Relaxed surfaces of V3Nb4Mn11 (P-3m1)

Miller indices refer to the conventional cell with roughly a = 5.0 Å, c = 11.8 Å. A slab's termination, or an adsorbate's site, needn't be the most stable one. Unless it was free, the lattice is the bulk crystal's, which may come from another functional.

A (0001) slab (22 Mn, 8 Nb and 6 V atoms, net moment 11 μB), relaxed in r2SCAN:
36
Lattice="4.9551 0 0 -0.0022 8.5838 0 0 0 26.5854" pbc="T T F"
V 4.946 8.527 7.465
Nb 4.947 2.948 8.294
Nb 2.465 7.084 8.275
Mn 1.221 0.705 9.347
Mn 3.72 0.709 9.334
Mn 2.47 2.889 9.323
Mn 4.934 7.141 9.325
Mn 1.247 4.977 9.386
Mn 3.686 4.984 9.4
V 4.933 2.837 10.82
V 2.46 7.156 10.812
Mn 2.49 1.444 11.285
Mn 0.013 5.736 11.291
Nb 0.016 0.009 11.757
Nb 2.495 4.291 11.768
Mn 2.567 0.055 13.293
Mn 1.327 2.197 13.293
Mn 3.805 2.197 13.293
Mn 0.087 4.34 13.292
Mn 1.326 6.489 13.293
Mn 3.803 6.489 13.293
Nb 0.159 0.103 14.817
Nb 2.638 4.385 14.828
Mn 0.163 2.951 15.3
Mn 2.638 7.242 15.294
V 2.676 1.557 15.766
V 0.192 5.822 15.774
Mn 1.433 3.689 17.239
Mn 1.405 8.002 17.199
Mn 3.921 7.994 17.185
Mn 0.184 1.505 17.262
Mn 3.889 3.686 17.252
Mn 2.673 5.837 17.26
Nb 2.662 1.447 18.291
Nb 0.187 5.894 18.311
V 2.661 4.451 19.121

A (0001) slab (11 Mn, 4 Nb and 3 V atoms, net moment 2.9 μB), relaxed in r2SCAN with the first 6 atoms held:
18
Lattice="4.9551 0 0 -2.4765 4.2919 0 0 0 25.1354" pbc="T T F"
Nb 4.808 0.085 11.4
Mn -0.147 2.946 11.891
V 2.319 1.522 12.363
Mn -0.178 1.523 13.814
Mn -1.416 3.679 13.819
Mn 1.07 3.685 13.814
Mn 2.277 1.546 7.548
V -0.226 2.992 7.813
Nb 4.812 0.082 8.531
Mn 2.38 0.06 9.827
Mn 3.616 2.2 9.827
Mn 1.21 2.163 9.893
Nb 2.297 1.535 15.236
V 4.776 0.104 15.75
Nb -0.179 2.965 16.36
Mn 1.086 0.834 17.697
Mn 3.507 0.837 17.681
Mn 2.299 2.935 17.697

A (10-10) slab (33 Mn, 12 Nb and 9 V atoms, net moment 19.4 μB), relaxed in r2SCAN with the first 18 atoms held:
54
Lattice="4.9551 0 0 0.1774 11.8059 0 0 0 26.9587" pbc="T T F"
Mn 1.329 5.847 11.682
Mn 3.807 5.847 11.682
Mn 2.509 3.827 12.413
V 2.638 8.328 12.378
Mn 0.181 9.778 12.39
Nb 2.655 11.224 12.394
Mn 1.24 1.892 13.13
Mn 3.726 1.898 13.135
Nb 4.988 4.305 13.848
Mn 2.568 5.828 13.828
Nb 0.149 7.352 13.807
V 0.18 11.731 13.828
Mn 1.411 9.759 14.52
Mn 3.897 9.765 14.526
Mn 2.627 7.83 15.242
Nb 2.482 0.432 15.261
Mn 4.956 1.879 15.265
V 2.499 3.329 15.277
Mn 3.925 6.774 7.02
Mn 1.612 5.73 7.374
Mn 4.273 4.106 7.582
Mn 2.733 9.504 7.807
Mn 1.841 2.377 7.955
Nb 0.221 11.136 8.244
V 0.255 8.373 8.361
Mn 4.313 1.968 8.97
V 2.49 0.017 9.26
Mn 0.117 5.812 9.387
Nb 2.572 4.43 9.69
Nb 2.676 7.332 9.668
Mn 1.448 9.782 10.188
Mn 3.892 9.794 10.203
Mn 2.399 1.916 10.802
Nb 4.942 0.377 11.037
Mn 0.156 7.85 11.018
V 4.963 3.404 11.052
Mn 1.311 5.83 15.94
Mn 3.807 5.809 15.935
Mn 4.992 3.813 16.588
V 0.179 8.292 16.661
Mn 2.664 9.731 16.711
Nb 0.182 11.207 16.715
Mn 1.268 1.889 17.409
Mn 3.722 1.9 17.412
Nb 2.495 4.292 17.986
Nb 2.635 7.249 17.97
Mn 0.1 5.771 18.177
V 2.659 11.687 18.209
Mn 1.399 9.586 18.902
Mn 3.92 9.601 18.894
V 4.982 3.181 19.233
Nb 0.015 0.464 19.375
Mn 2.498 1.976 19.786
Mn 0.151 7.533 19.843

A (10-11) slab (33 Mn, 12 Nb and 9 V atoms, net moment 22.4 μB), relaxed in r2SCAN with the first 18 atoms held:
54
Lattice="4.9551 0 0 -2.3013 12.5968 0 0 0 25.368" pbc="T T F"
Nb 0.033 1.116 11.424
V 2.638 5.399 11.412
Nb 0.181 9.59 11.433
Mn 2.568 2.555 11.923
Mn 0.181 6.758 11.917
Mn 2.655 10.949 11.93
Nb 0.149 3.994 12.423
Nb 2.655 8.117 12.414
V 0.198 12.308 12.434
Mn 1.33 1.807 13.935
Mn 3.808 1.807 13.935
Mn 2.627 3.955 13.935
Mn -1.059 6.018 13.921
Mn 1.411 6.015 13.913
V 0.18 8.105 13.935
Mn 1.418 10.192 13.948
Mn 2.687 12.255 13.934
Mn -1.051 10.195 13.956
Mn 2.65 8.258 7.595
Nb 2.663 11.125 7.614
Nb 2.552 2.667 7.691
Mn 0.101 4.031 7.744
V 0.162 6.889 7.711
Mn 0.193 12.501 7.664
V 0.064 1.224 8.528
Nb 0.181 9.668 8.456
Nb 2.636 5.359 8.565
Mn -1.071 7.493 9.846
Mn 1.409 7.485 9.844
Mn 2.542 1.144 9.923
V 2.661 9.573 9.89
Mn -1.049 11.71 9.908
Mn 1.43 11.695 9.917
Mn 1.306 3.294 9.977
Mn 3.836 3.28 9.973
Mn 0.15 5.397 9.983
V 0.156 3.877 15.409
Nb 2.656 8.072 15.402
Nb 0.164 12.283 15.383
Mn 0.036 1.076 16.132
Mn 2.725 5.238 16.091
Nb 2.529 2.495 16.236
Mn 0.218 9.488 16.184
V 2.658 10.881 16.203
Nb 0.23 6.645 16.278
Mn 3.396 0.632 18.087
Mn 0.995 4.778 18.066
V 3.13 6.407 18.095
Mn 3.261 9.101 18.094
Mn -1.342 11.976 18.182
Mn 0.89 2.113 18.357
Mn 3.503 3.653 18.409
Mn 0.858 10.476 18.381
Mn 0.847 7.736 18.665

A (01-11) slab (33 Mn, 12 Nb and 9 V atoms, net moment 18.9 μB), relaxed in r2SCAN with the first 18 atoms held:
54
Lattice="4.9551 0 0 -2.2991 12.5267 0 0 0 26.4224" pbc="T T F"
Mn 0.181 11.634 11.435
V 2.638 10.268 11.921
V 2.479 1.435 12.116
Mn -1.148 7.699 12.116
Mn 1.329 7.699 12.116
V 0.02 5.129 12.312
Mn 2.478 3.763 12.798
Nb 0.004 2.403 13.29
Mn 1.411 12.347 13.442
Mn -1.059 12.354 13.446
Mn 2.509 6.051 13.496
Nb 0.149 9.84 13.598
Mn 2.568 8.416 14.139
Nb 0.033 6.993 14.68
Mn 1.24 4.479 14.831
Mn 3.726 4.486 14.835
Mn 2.627 10.782 14.781
Nb 2.477 1.903 14.988
Mn 2.59 9.307 7.244
Mn -1.13 6.528 7.842
Mn 1.445 6.459 7.947
V 2.646 12.268 7.872
V 0.064 8.895 8.198
Mn -0.002 2.196 8.561
V 2.49 3.658 8.624
Nb 2.477 0.906 9.324
Mn -1.114 10.904 9.328
Mn 1.391 10.872 9.299
Mn 0.002 4.71 9.366
Nb 2.618 8.4 9.78
Mn 0.105 6.988 10.076
Nb 2.519 5.601 10.621
Mn 1.24 3.049 10.707
Mn 3.721 3.051 10.71
Mn 0.129 9.386 10.839
Nb -0.008 0.479 10.91
Mn 0.005 0.524 15.498
V 0.162 11.705 15.938
V -0.003 2.855 16.1
Mn -1.129 9.124 16.115
Mn 1.302 9.129 16.13
V 2.491 6.568 16.353
Mn 0.009 5.206 16.849
Nb 2.481 3.851 17.284
Nb 2.622 11.224 17.538
Mn 1.255 1.267 17.571
Mn 3.707 1.255 17.58
Mn 0.05 7.491 17.591
Mn 0.108 9.986 18.205
Nb 2.546 8.455 18.416
Nb -0.005 3.395 18.763
Mn 1.297 5.84 19.029
Mn 3.694 5.851 18.992
Mn 0.153 12.269 19.108

A (11-20) slab (55 Mn, 20 Nb and 15 V atoms, net moment 29.3 μB), relaxed in r2SCAN with the first 36 atoms held:
90
Lattice="8.5838 0 0 0.1024 11.8067 0 0 0 25.993" pbc="T T F"
Mn 2.198 5.848 11.141
Mn 6.49 5.848 11.141
Mn 3.68 9.79 11.111
Mn 7.978 9.785 11.12
Mn 0.716 1.905 11.171
Mn 5.002 1.91 11.163
Nb 0.086 7.352 12.345
V 5.815 8.316 12.347
Mn 1.524 9.767 12.349
Nb 2.864 0.445 12.385
Mn 7.164 1.891 12.411
V 2.873 3.341 12.412
Mn 5.741 3.814 12.408
Nb 8.603 4.305 12.415
Mn 4.344 5.829 12.38
Mn 2.948 7.843 12.352
Nb 5.825 11.213 12.374
V 0.104 11.732 12.38
Mn 0.711 1.873 13.64
Mn 5.009 1.867 13.648
Mn 2.199 5.81 13.619
Mn 6.491 5.81 13.619
Mn 3.687 9.748 13.597
Mn 7.973 9.753 13.589
Nb 4.379 7.315 14.822
Mn 7.24 7.806 14.829
V 1.524 8.279 14.825
Mn 5.817 9.729 14.826
Nb 7.156 0.408 14.863
Mn 2.873 1.854 14.888
V 7.166 3.304 14.89
Mn 1.45 3.777 14.886
Nb 4.311 4.268 14.893
Mn 0.053 5.792 14.857
Nb 1.534 11.176 14.852
V 4.396 11.695 14.857
V 0.004 0 7.289
Mn 2.909 7.931 7.253
Mn 1.505 9.884 7.297
Mn 7.171 1.935 7.378
Mn 5.773 3.929 7.376
Mn 4.266 5.877 7.379
Nb 2.904 0.515 7.591
Nb 5.793 11.247 7.592
Nb 0.109 7.363 7.713
V 5.828 8.214 7.714
V 2.899 3.349 7.764
Nb 0.108 4.45 7.785
Mn 3.702 9.812 8.548
Mn 7.901 9.814 8.535
Mn 0.789 1.909 8.58
Mn 4.986 1.948 8.611
Mn 2.213 5.902 8.661
Mn 6.531 5.858 8.665
Nb 7.16 0.462 9.913
Nb 4.393 7.374 9.937
V 1.503 8.361 9.909
Mn 5.817 9.804 9.899
Nb 1.54 11.258 9.905
Mn 2.873 1.918 9.971
V 7.202 3.34 9.966
Mn 1.439 3.862 10.008
Nb 4.327 4.347 9.974
Mn 0.052 5.865 9.977
Mn 7.29 7.88 9.988
V 4.399 11.764 9.955
Mn 2.192 5.785 16.115
Mn 6.432 5.786 16.123
Mn 3.663 9.696 16.128
Mn 0.726 1.768 16.223
Mn 5.045 1.872 16.188
Mn 7.981 9.771 16.162
V 2.911 3.328 17.133
Nb 8.543 4.272 17.138
Nb 8.641 7.25 17.117
V 5.822 8.275 17.096
Nb 2.869 0.265 17.237
Nb 5.83 11.243 17.223
Mn 2.979 7.717 17.346
Mn 4.316 5.704 17.469
Mn 5.8 3.786 17.558
Mn 1.518 9.642 17.574
V 0.115 11.646 17.615
Mn 7.19 1.81 17.654
Mn 1.775 5.522 18.725
Mn 6.773 6.191 18.748
Mn 7.46 9.278 18.737
Mn 4.525 1.779 18.805
Mn 1.293 2.232 18.766
Mn 4.121 9.732 18.757

A (02-21) slab (55 Mn, 20 Nb and 15 V atoms, net moment 33.8 μB), relaxed in r2SCAN with the first 27 atoms held:
90
Lattice="4.9551 0 0 -2.1217 23.9619 0 0 0 25.3281" pbc="T T F"
Nb 0.181 13.102 10.824
V 2.815 21.086 10.803
Nb 2.509 5.045 10.855
V 2.479 0.732 11.619
Mn 0.149 8.762 11.595
Mn 2.687 16.664 11.643
V 0.02 4.34 12.435
Nb 2.655 12.324 12.414
Nb 0.326 20.381 12.383
Mn 2.478 2.911 12.684
Mn 1.329 6.906 12.676
Mn 3.807 6.906 12.676
Mn 0.181 10.9 12.669
Mn -1.051 14.895 12.699
Mn 1.418 14.889 12.695
Mn 2.746 18.887 12.676
Mn -0.881 22.884 12.658
Mn 1.588 22.878 12.653
Nb 0.004 1.488 12.939
V 2.638 9.471 12.917
Nb 0.21 17.392 12.969
V 0.18 13.079 13.734
Mn 2.805 21.109 13.709
Mn 2.509 5.049 13.758
Nb 2.477 0.709 14.528
Nb 0.149 8.766 14.498
V 2.676 16.687 14.55
Mn 0.199 16.025 7.025
V 2.802 23.867 7.242
Mn 3.825 6.48 8.232
Mn 2.641 9.798 8.219
Mn 0 2.1 8.271
Mn -0.91 22.129 8.337
Mn 1.446 6.334 8.37
Nb 0.167 11.516 8.362
Mn -1.036 14.236 8.377
Mn 1.396 14.247 8.394
Mn 0.259 18.007 8.434
Nb 2.794 19.524 8.408
Mn 1.626 22.109 8.404
V 2.479 3.49 8.563
Nb 2.477 0.663 8.753
V 0.129 8.775 8.928
Nb 2.696 16.734 8.858
V 2.652 12.317 9.4
Mn 0.313 20.333 9.45
Mn -0.019 4.404 9.464
Nb -2.121 23.955 10.29
Nb 2.639 8.035 10.421
V 0.199 15.952 10.353
Mn 1.239 2.548 10.519
Mn 3.719 2.541 10.524
Mn 0.1 6.546 10.512
Mn 1.41 10.521 10.511
Mn 3.872 10.53 10.524
Mn 2.658 14.522 10.546
Mn 0.344 22.504 10.536
Mn -0.954 18.517 10.614
Mn 1.487 18.522 10.618
Mn -0.948 19.245 14.739
Mn 1.482 19.246 14.745
Mn 1.249 3.292 14.846
Mn 3.743 3.281 14.832
Mn 2.562 7.274 14.844
Mn 1.423 11.259 14.843
Mn 3.888 11.266 14.836
Mn 0.187 15.276 14.828
Mn 2.833 23.25 14.805
Nb 0.019 5.781 14.932
Nb 2.659 13.83 15.02
V 0.339 21.822 14.996
Mn 2.672 9.424 15.904
Mn 0.233 17.4 15.932
V 0.007 1.493 15.956
V 2.532 5.038 16.426
Nb 0.177 13.138 16.48
Nb 2.801 21.039 16.496
V 0.176 10.314 16.819
Nb 2.713 18.219 16.91
Mn 0.282 19.756 16.926
Nb 2.492 2.295 16.989
Mn 1.209 7.474 16.969
Mn -1.067 15.583 17.047
Mn -0.856 23.521 16.958
Mn 1.578 23.534 16.978
Mn 0.019 4.017 17.137
Mn 3.787 7.346 17.132
Mn 2.654 11.871 17.141
Mn 1.474 15.532 17.084
Mn 0.341 21.744 18.325

A (10-12) slab (33 Mn, 12 Nb and 9 V atoms, net moment 20.7 μB), relaxed in r2SCAN with the first 21 atoms held:
54
Lattice="4.9551 0 0 0.1752 14.6567 0 0 0 24.8693" pbc="T T F"
Mn 1.416 11.573 10.558
Mn 3.901 11.573 10.565
Nb 2.626 3.488 10.847
Mn 2.657 6.284 11.119
Mn 2.685 13.56 11.11
Nb 2.658 9.141 11.431
Mn 1.329 0.969 11.7
Mn 3.807 0.969 11.7
Nb 0.176 7.455 11.969
Mn 0.149 3.035 12.29
Mn 0.176 10.311 12.281
Nb 0.208 13.108 12.553
Mn 1.418 5.023 12.842
Mn 3.887 5.022 12.835
V 2.674 11.48 13.14
V 2.656 7.026 13.428
Mn 2.744 14.354 13.428
V 2.638 2.572 13.717
Mn 1.425 9.03 14.022
Mn 3.894 9.029 14.015
Nb 0.149 0.944 14.304
Mn 0.191 9.022 7.492
Mn 0.066 0.506 7.737
Nb 0.154 6.106 7.8
Mn 1.202 3.411 8.134
Mn 3.691 3.425 8.059
Nb 0.187 11.816 8.232
Mn 2.647 13.014 8.519
Nb 2.673 9.989 8.635
Mn 2.592 5.497 8.833
Nb 2.538 1.05 9.299
Mn 1.438 7.605 9.372
Mn 3.883 7.577 9.384
Mn 0.092 2.16 9.872
V 5.085 13.991 9.946
V 0.185 9.534 9.985
V 0.135 5.105 10.244
Mn 0.232 11.005 14.54
Mn 0.214 3.78 14.655
Nb 0.17 6.599 14.835
Mn 1.511 13.027 15.143
Mn 3.996 13.059 15.221
Nb 2.647 4.987 15.494
Mn 2.593 0.505 15.734
Mn 2.646 7.774 15.775
Nb 2.7 10.485 15.829
Mn 3.832 2.453 16.295
V 0.19 8.828 16.416
Mn 1.36 2.415 16.494
V 0.087 0.119 16.891
V 0.119 4.494 17.037
Mn 0.303 11.487 17.042
Mn 1.382 6.571 17.548
Mn 3.926 6.654 17.573

A (10-14) slab (55 Mn, 20 Nb and 15 V atoms, net moment 30.4 μB), relaxed in r2SCAN with the first 36 atoms held:
90
Lattice="4.9551 0 0 0.173 20.9195 0 0 0 25.7352" pbc="T T F"
Mn 2.685 10.137 11.021
Mn 0.354 20.643 11.048
V 2.656 3.203 11.05
Mn 0.176 6.683 11.053
Mn 0.265 13.663 11.05
Mn 2.8 17.19 11.079
Nb 2.655 0.547 12.237
V 2.674 7.502 12.25
Nb 0.208 9.233 12.234
Mn 1.584 18.885 12.25
Nb 0.181 2.317 12.286
Mn 1.425 4.898 12.273
Mn 3.894 4.9 12.265
Mn 1.504 11.892 12.261
Mn 3.982 11.892 12.261
Nb 2.801 14.55 12.289
V 0.335 16.281 12.273
Mn 4.07 18.883 12.257
Mn 0.208 6.593 13.444
Mn 2.655 3.14 13.475
Mn 2.744 10.12 13.472
Mn 0.324 13.647 13.501
Mn 2.832 17.1 13.47
V 0.353 20.58 13.472
Mn 1.418 1.357 14.687
Mn 3.904 1.355 14.695
V 0.198 3.959 14.672
Nb 2.687 5.69 14.656
Mn 1.505 8.348 14.683
Mn 3.983 8.348 14.683
Nb 0.324 11.007 14.711
V 2.813 12.738 14.695
Mn 1.593 15.34 14.679
Mn 4.062 15.342 14.672
Nb 0.351 17.923 14.659
Nb 2.833 19.693 14.708
Mn 1.533 12.066 7.132
Mn 1.421 5.114 7.302
Mn 3.896 5.121 7.296
Mn 3.933 18.899 7.286
Mn 1.46 19.038 7.344
Mn 3.999 12.017 7.437
Nb 2.644 7.718 7.522
Nb 0.146 9.429 7.578
Nb 0.354 16.316 7.649
Nb 2.726 0.645 7.741
V 0.219 2.435 7.722
V 2.826 14.635 7.728
Mn 2.66 3.267 8.525
V 0.177 6.84 8.532
Mn 2.625 10.222 8.525
Mn 2.781 17.143 8.527
Mn 0.337 13.659 8.554
Mn 0.314 20.679 8.641
Nb 0.183 4.124 9.849
Nb 2.72 12.764 9.842
Mn 1.41 1.494 9.853
Mn 3.899 1.508 9.885
Nb 2.66 5.875 9.859
Mn 1.422 8.447 9.878
Mn 3.892 8.448 9.874
V 0.201 10.982 9.857
Mn 1.497 15.393 9.936
Mn 3.975 15.394 9.865
Nb 0.328 18.026 9.874
V 2.819 19.796 9.86
Mn 2.706 3.07 15.897
Mn 2.786 10.088 15.941
Mn 0.232 6.585 15.972
Mn 0.344 13.542 15.952
V 2.829 17.023 15.978
Mn 0.358 20.504 15.956
V 2.629 0.41 16.906
Nb 0.175 2.217 16.872
Nb 2.735 7.446 16.907
V 0.338 9.287 16.997
Nb 2.82 14.336 16.965
Nb 0.351 16.119 17.029
Mn 1.523 4.793 17.226
Mn 1.578 11.742 17.221
Mn 4.074 11.706 17.206
Mn 3.991 4.795 17.26
Mn 1.591 18.736 17.264
Mn 4.068 18.732 17.251
V 0.299 13.784 18.329
Mn 2.659 2.445 18.444
Mn 0.156 0.014 18.464
Mn 0.321 7.012 18.507
Mn 2.842 9.569 18.507
Mn 2.827 16.528 18.571

A (01-12) slab (33 Mn, 12 Nb and 9 V atoms, net moment 16.9 μB), relaxed in r2SCAN with the first 21 atoms held:
54
Lattice="4.9551 0 0 0.1796 14.5362 0 0 0 25.2546" pbc="T T F"
Nb 2.48 1.256 10.893
V 2.638 10.934 10.876
Nb 2.509 6.051 10.951
Mn 1.248 3.687 11.798
Mn 3.717 3.679 11.796
Mn 1.329 8.52 11.778
Mn 3.807 8.52 11.778
Mn 1.411 13.353 11.759
Mn 3.897 13.361 11.76
Nb 0.149 10.989 12.605
Nb 4.954 1.248 12.663
V 4.975 6.107 12.681
Mn 2.48 0.079 13.514
V 2.479 2.504 13.521
Mn 2.478 4.93 13.528
Mn 2.568 9.772 13.521
Mn 2.627 12.223 13.481
Mn 2.509 7.322 13.562
Nb 4.959 3.76 14.379
Nb 4.988 8.555 14.437
V 5.117 13.438 14.361
V 4.97 8.369 7.749
Nb 4.935 3.599 7.812
Mn 1.344 10.704 8.074
Mn 3.706 1.196 8.187
Mn 1.285 1.265 8.197
Mn 1.401 5.952 8.184
Mn 3.748 5.995 8.204
Mn 3.781 10.835 8.206
Nb 2.662 13.242 9.227
V 2.482 3.586 9.266
Nb 2.609 8.511 9.266
Mn 0.206 12.134 9.95
V 0.003 0.007 9.971
Mn 0.118 7.265 10.004
Mn 4.95 2.391 10.083
Mn 4.991 4.837 10.101
Mn 0.132 9.791 10.071
Mn 1.263 11.009 15.238
Mn 1.252 1.328 15.316
Mn 3.729 1.35 15.302
Mn 1.245 6.195 15.295
Mn 3.737 6.192 15.293
Mn 3.759 11.011 15.337
Nb 2.683 13.473 15.948
V 2.507 8.554 16.028
Nb 2.486 3.754 16.097
Mn 0.268 12.451 16.921
Mn 4.969 2.761 17.078
V 4.972 5.093 17.115
Mn 4.961 7.521 17.127
Mn 4.926 0.27 17.151
Mn 4.884 9.882 17.251
Nb 2.497 6.27 17.607

A (01-13) slab (44 Mn, 16 Nb and 12 V atoms, net moment 24.5 μB), relaxed in r2SCAN with the first 27 atoms held:
72
Lattice="4.9551 0 0 -2.2969 17.3932 0 0 0 26.3439" pbc="T T F"
Nb 0.178 15.991 11.171
Mn -0.001 2.378 11.28
Nb 2.509 6.112 11.444
V 0 0 11.76
Mn -1.148 8.697 11.76
Mn 1.329 8.697 11.76
Nb 0.149 11.282 12.075
Mn 2.659 15.016 12.239
Nb 2.48 1.402 12.348
Mn 1.248 3.965 12.748
Mn 3.717 3.958 12.747
Mn 2.627 12.665 12.685
V 0.02 6.513 13.128
Mn 2.568 10.273 13.216
V 0.161 14.032 13.305
Mn 2.509 7.88 13.747
Mn -1.066 16.58 13.685
Mn 1.42 16.588 13.685
Nb -0.002 1.75 14.084
Mn 2.478 5.53 14.193
Nb 0.033 9.264 14.357
V 2.479 3.152 14.673
Mn -1.147 11.849 14.673
Mn 1.33 11.849 14.673
Nb 2.628 14.433 14.988
Mn 2.48 0.774 15.152
Nb 0.004 4.554 15.261
Mn 2.439 3.888 7.32
Mn 1.34 10.085 7.707
Mn 2.493 1.52 7.784
V 0.026 7.758 7.842
Mn -1.178 10.238 7.779
Mn 0.161 16.417 8.301
Nb 2.628 12.717 8.427
Nb -0.019 3.016 8.657
V 0.152 14.09 8.72
Mn 1.408 5.55 8.826
Mn 3.809 5.543 8.78
Nb 2.609 8.198 9.301
Mn 0.184 11.837 9.281
Nb 2.642 15.631 9.487
Mn 1.22 0.774 9.759
Mn 3.7 0.775 9.772
Mn 0.112 9.603 9.83
V 2.495 3.375 10.244
Mn 0.108 7.13 10.298
V 2.617 10.875 10.465
Mn 0.045 4.74 10.829
Mn -1.06 13.432 10.759
Mn 1.401 13.434 10.759
Mn 0.186 15.781 15.587
Mn 1.238 7.101 15.682
Mn 3.737 7.103 15.685
V 2.518 9.681 15.992
V -2.231 17.163 16.101
Mn 0.057 13.469 16.178
Mn 1.251 2.376 16.612
Mn 3.758 2.389 16.598
Mn 0.074 10.967 16.619
Nb 2.49 4.89 16.961
Nb 2.523 12.392 17.147
Mn 0.009 8.711 17.168
Nb 2.558 0.222 17.557
V 0.024 6.4 17.719
Mn -1.302 15.233 17.682
Mn 1.302 15.069 17.793
Nb 2.505 7.842 17.981
Mn 0.022 3.976 18.166
Mn 0.061 1.034 18.389
V 0.088 12.846 18.605
Mn 1.344 10.365 18.688
Mn -1.173 10.482 18.715

A (11-22) slab (55 Mn, 20 Nb and 15 V atoms, net moment 32.3 μB), relaxed in r2SCAN with the first 33 atoms held:
90
Lattice="8.5838 0 0 0.1011 12.8729 0 0 0 25.9463" pbc="T T F"
V 5.815 5.781 10.949
Mn 2.199 2.979 11.158
Mn 6.491 2.979 11.158
V 7.166 0.177 11.366
Mn 1.45 0.615 11.545
Mn 1.524 7.119 11.509
Nb 4.311 1.065 11.74
Mn 0.818 11.213 11.94
Mn 5.104 11.222 11.934
Nb 5.825 8.444 12.089
Mn 0.053 2.485 12.294
V 0.104 8.922 12.294
Nb 2.966 9.399 12.499
Mn 7.973 6.63 12.648
Mn 3.687 6.622 12.653
Nb 4.379 3.905 12.848
Mn 7.24 4.355 13.043
Mn 7.267 10.724 13.079
V 1.524 4.794 13.221
Mn 2.199 1.991 13.43
Mn 6.491 1.991 13.43
V 2.976 12.062 13.638
Mn 5.817 6.131 13.781
Mn 5.844 12.5 13.817
Nb 0.02 0.077 14.012
Mn 0.813 10.234 14.206
Mn 5.111 10.226 14.212
Nb 1.534 7.457 14.361
Mn 4.346 1.497 14.566
V 4.396 7.934 14.566
Nb 7.259 8.411 14.771
Mn 3.681 5.642 14.92
Mn 7.979 5.634 14.925
Mn 4.544 0.536 7.268
Mn 1.242 0.948 7.383
V 0.139 11.145 7.531
Mn 8.603 4.438 7.594
Nb 5.767 10.645 7.695
Mn 3.318 8.583 7.888
Mn 8.287 8.658 7.901
Nb 2.921 11.412 8.171
Mn 7.175 0.012 8.309
Mn 7.189 6.363 8.44
Nb 4.413 5.91 8.55
Mn 2.246 3.737 8.662
Mn 6.486 3.984 8.83
V 1.543 6.593 8.852
Mn 5.788 8.242 9.043
V 2.886 1.089 9.313
Mn 5.683 1.579 9.375
Nb 0.067 2.118 9.578
Mn 5.131 12.199 9.637
Mn 0.8 12.258 9.575
Nb 1.535 9.454 9.879
V 4.362 9.878 10.014
Mn 4.366 3.497 10.059
Nb 7.265 10.417 10.17
Mn 3.671 7.586 10.331
Mn 7.944 7.637 10.322
Nb 0.094 4.866 10.607
Mn 2.935 5.307 10.811
Mn 2.974 11.698 10.821
Nb 0.077 2.904 15.083
Mn 2.986 3.369 15.276
Mn 2.957 9.735 15.326
V 5.78 3.811 15.458
Mn 2.169 1.028 15.749
Mn 6.481 1.014 15.715
V 7.251 11.103 15.925
Mn 1.524 5.121 16.04
Mn 1.52 11.544 16.01
Nb 4.379 12.001 16.204
Nb 5.822 6.446 16.584
Mn 0.82 9.213 16.579
Mn 5.075 9.216 16.564
Mn 0.027 0.525 16.908
Nb 3.031 7.418 16.908
V 0.172 6.889 16.958
Nb 4.327 2.06 17.247
Mn 7.879 4.606 17.221
Mn 3.696 4.704 17.348
V 1.506 3 17.542
Mn 7.23 2.413 17.602
Mn 7.235 8.69 17.791
V 2.854 10.119 17.867
Mn 6.147 0.085 18.043
Nb 8.532 11.176 18.223
Mn 2.481 12.866 18.163
Mn 5.646 10.534 18.475
Mn 5.775 4.209 18.699

A (10-13) slab (44 Mn, 16 Nb and 12 V atoms, net moment 25.7 μB), relaxed in r2SCAN with the first 27 atoms held:
72
Lattice="4.9551 0 0 -2.3035 17.5443 0 0 0 26.2154" pbc="T T F"
Nb 0.206 17.33 11.096
Mn 0.178 7.748 11.233
V 2.672 15.618 11.35
Mn 2.625 4.332 11.741
Mn -1.063 13.043 11.725
Mn 1.423 13.042 11.733
Nb 0.179 10.487 12.102
Mn 0.09 0.835 12.2
Nb 2.652 8.727 12.298
Mn 1.408 6.172 12.667
Mn 3.894 6.171 12.675
Mn 0.206 14.882 12.658
V 0.159 3.596 13.049
Mn 2.653 11.466 13.166
Nb 2.626 1.884 13.304
V 0.177 8.02 13.644
Mn -0.974 16.792 13.644
Mn 1.503 16.792 13.644
Nb 2.684 14.155 13.984
Mn 2.657 4.573 14.121
V 0.195 12.443 14.238
Mn 0.149 1.157 14.629
Mn -1.054 9.867 14.621
Mn 1.416 9.868 14.613
Nb 2.658 7.312 14.99
Mn 0.265 15.204 15.088
Nb 0.176 5.553 15.186
Mn -0.019 0.627 7.236
Mn 3.722 5.559 7.767
Mn 1.256 5.677 7.767
Nb 2.679 8.229 7.941
V 0.235 14.108 7.887
Mn 2.671 11.139 8.141
Nb 0.097 3.065 8.468
V 2.508 1.238 8.578
Mn -1.045 16.236 8.708
Mn 1.417 16.27 8.745
Mn 0.125 7.45 8.888
Mn 2.573 3.956 9.209
Nb 2.663 13.677 9.344
Nb 0.187 11.849 9.506
Mn 0.066 0.522 9.76
Mn -1.052 9.388 9.78
Mn 1.404 9.356 9.774
V 2.634 6.778 10.177
Mn 0.179 14.617 10.211
Nb 0.147 5.01 10.454
V 2.654 11.189 10.726
Mn 1.369 2.38 10.813
Mn 3.816 2.405 10.796
Mn 1.411 3.008 15.516
Mn 3.895 3.001 15.518
Mn 2.696 11.725 15.554
V 2.63 0.533 15.893
Mn 0.18 8.298 16.142
Nb 2.782 16.3 16.194
Mn -0.974 13.606 16.549
V 2.656 4.802 16.643
Nb 0.176 11.054 16.656
Mn 1.526 13.632 16.657
V 2.62 9.268 16.946
Mn 0.221 1.481 17.109
Mn 0.273 15.673 17.5
Nb 0.186 4.092 17.749
Mn 1.424 6.699 17.668
Mn 3.896 6.679 17.663
Nb 2.685 2.434 17.942
Mn 2.667 11.594 18.173
Mn 1.493 17.479 18.493
Mn 0.143 9.092 18.555
V 2.715 15.041 18.559
Mn -0.994 17.399 18.739
